Relaxed point defects in NbHfC2 (R-3m)

Each is one defect in a periodic cell, named by the atoms that it adds and removes. Nearby atoms may have rearranged, and its site needn't be the most stable one. Unless it was free, the lattice is the bulk crystal's, which may come from another functional.

Cu in place of one Hf atom (C30CuHf14Nb15), relaxed in r2SCAN:
60
Lattice="-4.8263 8.3594 0 8.0438 -0.9288 -5.2701 -8.0438 -0.9288 -5.2701" pbc="T T T"
C -1.613 -0.923 -9.24
C -3.216 1.852 -9.241
C -4.823 4.646 -9.246
Hf -3.224 -0.002 -7.876
Hf 0.008 0.005 -7.899
Hf 3.236 0.014 -7.881
Hf -4.828 2.781 -7.903
Hf -1.6 2.794 -7.919
Hf -6.438 5.575 -7.899
Hf -3.206 5.576 -7.9
C -4.823 6.503 -6.55
C -4.828 0.929 -6.533
C -1.604 0.936 -6.548
C 1.612 0.94 -6.547
C 4.835 0.934 -6.54
C -6.437 3.709 -6.547
C -3.21 3.714 -6.549
C 0.012 3.721 -6.549
C 3.226 3.691 -6.487
C -8.05 6.501 -6.54
C -1.595 6.5 -6.543
C 1.594 6.521 -6.485
Nb 6.416 1.84 -5.267
Nb -6.434 1.855 -5.26
Nb 0.028 1.882 -5.281
Nb -8.071 4.639 -5.283
Nb -1.578 4.655 -5.281
Nb 1.659 4.672 -5.298
Nb -4.79 -0.915 -5.225
Nb 3.203 1.832 -5.232
Nb -3.192 1.879 -5.249
Nb -4.818 4.662 -5.249
Nb -6.404 7.43 -5.24
Nb -3.235 7.422 -5.243
Nb -0.027 7.432 -5.228
C -6.419 0.011 -3.973
C -3.2 0.003 -3.97
C 0 0.045 -4.021
C 3.208 -0.005 -3.961
C -8.035 2.791 -3.985
C -4.82 2.798 -3.979
C -1.607 2.788 -3.981
C 1.613 2.776 -3.973
C -3.179 5.549 -4.023
C -9.634 5.583 -3.977
C -6.464 5.553 -4.028
C -0.008 5.582 -3.975
Cu -4.82 6.5 -3.186
Hf -1.584 0.899 -2.614
Hf 1.584 0.888 -2.605
Hf -3.235 3.75 -2.618
Hf -0.005 3.709 -2.644
Hf -6.398 3.757 -2.632
Hf -7.981 6.512 -2.619
Hf -1.663 6.503 -2.615
C 0.002 1.853 -1.269
C -1.613 4.648 -1.274
C -3.193 7.447 -1.208
Nb -3.262 5.591 -0.029
Nb -4.827 8.318 -0.023

Cu in place of one Nb atom (C30CuHf15Nb14), relaxed in r2SCAN:
60
Lattice="-4.8263 8.3594 0 8.0438 -0.9288 -5.2701 -8.0438 -0.9288 -5.2701" pbc="T T T"
Nb -1.591 0.876 -10.528
C -3.23 1.849 -9.251
C -1.673 -0.897 -9.239
C -4.832 4.566 -9.239
Hf -3.242 0.003 -7.875
Hf -0.005 -0.014 -7.927
Hf 3.239 0.008 -7.876
Hf -4.838 2.761 -7.875
Hf -1.624 2.773 -7.916
Hf 1.607 2.788 -7.901
Hf -6.415 5.585 -7.949
Hf -3.244 5.574 -7.937
C -0.017 3.706 -6.554
C -4.828 6.501 -6.56
C -1.621 6.491 -6.552
C 1.535 6.455 -6.567
C -4.832 0.925 -6.537
C -1.61 0.924 -6.542
C 1.605 0.928 -6.545
C 4.833 0.927 -6.545
C -6.434 3.723 -6.546
C -3.224 3.714 -6.542
C 3.213 3.717 -6.549
C -8.037 6.498 -6.548
Cu -7.68 -0.702 -5.368
Nb 1.613 -0.926 -5.268
Nb 4.891 -0.927 -5.272
Nb -6.465 1.828 -5.253
Nb 0.004 1.855 -5.261
Nb -8.061 4.628 -5.295
Nb -4.83 4.651 -5.275
Nb -1.6 4.652 -5.289
Nb 1.64 4.695 -5.28
Nb 4.785 4.683 -5.262
Nb -9.702 7.418 -5.264
Nb -6.437 7.423 -5.268
Nb -3.221 1.852 -5.243
Nb 3.227 1.869 -5.243
C -3.209 0.004 -3.984
C -0.002 -0.002 -3.976
C 3.207 0.003 -3.986
C -8.044 2.783 -3.985
C -4.815 2.794 -3.981
C -1.606 2.784 -3.989
C 1.607 2.775 -3.986
C -9.666 5.568 -3.991
C -6.434 5.572 -3.991
C -3.221 5.576 -3.991
C 0.003 5.574 -3.994
C -6.369 0.04 -3.948
Hf 0.011 3.73 -2.655
Hf -8.075 6.485 -2.663
Hf -1.59 6.503 -2.655
Hf -1.589 0.918 -2.595
Hf 1.592 0.917 -2.606
Hf -3.205 3.727 -2.617
Hf -4.829 6.516 -2.601
C -0.003 1.924 -1.302
C -1.597 4.651 -1.282
C -3.168 7.396 -1.302

Cu in place of one C atom (C29CuHf15Nb15), relaxed in r2SCAN:
60
Lattice="-4.8263 8.3594 0 8.0438 -0.9288 -5.2701 -8.0438 -0.9288 -5.2701" pbc="T T T"
C -1.604 -0.921 -9.264
C -3.211 1.865 -9.26
C -4.823 4.64 -9.267
Hf 0.003 0.108 -8.01
Hf -6.525 5.517 -8.003
Hf -3.122 5.521 -8.007
Hf -3.206 0.002 -7.902
Hf 3.213 -0.003 -7.9
Hf -4.825 2.797 -7.9
Hf -1.61 2.787 -7.893
Hf 1.613 2.803 -7.873
Hf 0.014 5.57 -7.876
C -4.826 0.929 -6.555
C -1.603 0.934 -6.55
C 4.836 0.932 -6.554
C -6.436 3.713 -6.555
C -3.215 3.714 -6.553
C 3.223 3.719 -6.554
C -8.043 6.504 -6.551
C 1.617 6.505 -6.554
C 1.616 0.933 -6.549
C 0.003 3.717 -6.547
Cu -4.821 6.506 -6.495
C -1.602 6.504 -6.549
Nb -4.846 -0.919 -5.292
Nb 4.857 -0.913 -5.288
Nb -6.437 1.833 -5.297
Nb 0.007 1.834 -5.273
Nb -3.194 1.872 -5.28
Nb 3.224 1.886 -5.267
Nb 1.627 4.633 -5.276
Nb 4.803 4.626 -5.279
Nb -8.033 4.652 -5.267
Nb -1.613 4.661 -5.267
Nb -12.862 7.431 -5.265
Nb -1.759 -0.843 -5.181
Nb 1.77 -0.833 -5.183
Nb -4.82 4.472 -5.18
C -6.432 0.003 -3.992
C -3.228 0.011 -3.968
C 0.006 0.012 -3.984
C 3.239 0.016 -3.967
C -8.044 2.802 -3.997
C -4.821 2.777 -3.968
C -1.603 2.789 -3.99
C 1.614 2.791 -3.989
C -9.636 5.567 -3.993
C -6.437 5.571 -3.988
C -3.207 5.569 -3.987
C -0.007 5.563 -3.992
Hf -4.821 6.507 -2.664
Hf -1.594 0.942 -2.618
Hf 1.61 0.945 -2.626
Hf -3.201 3.716 -2.611
Hf 0 3.701 -2.633
Hf -1.615 6.496 -2.605
C 0.003 1.859 -1.286
C -1.604 4.643 -1.281
C -3.219 7.434 -1.282
Nb -1.627 2.786 -0.015
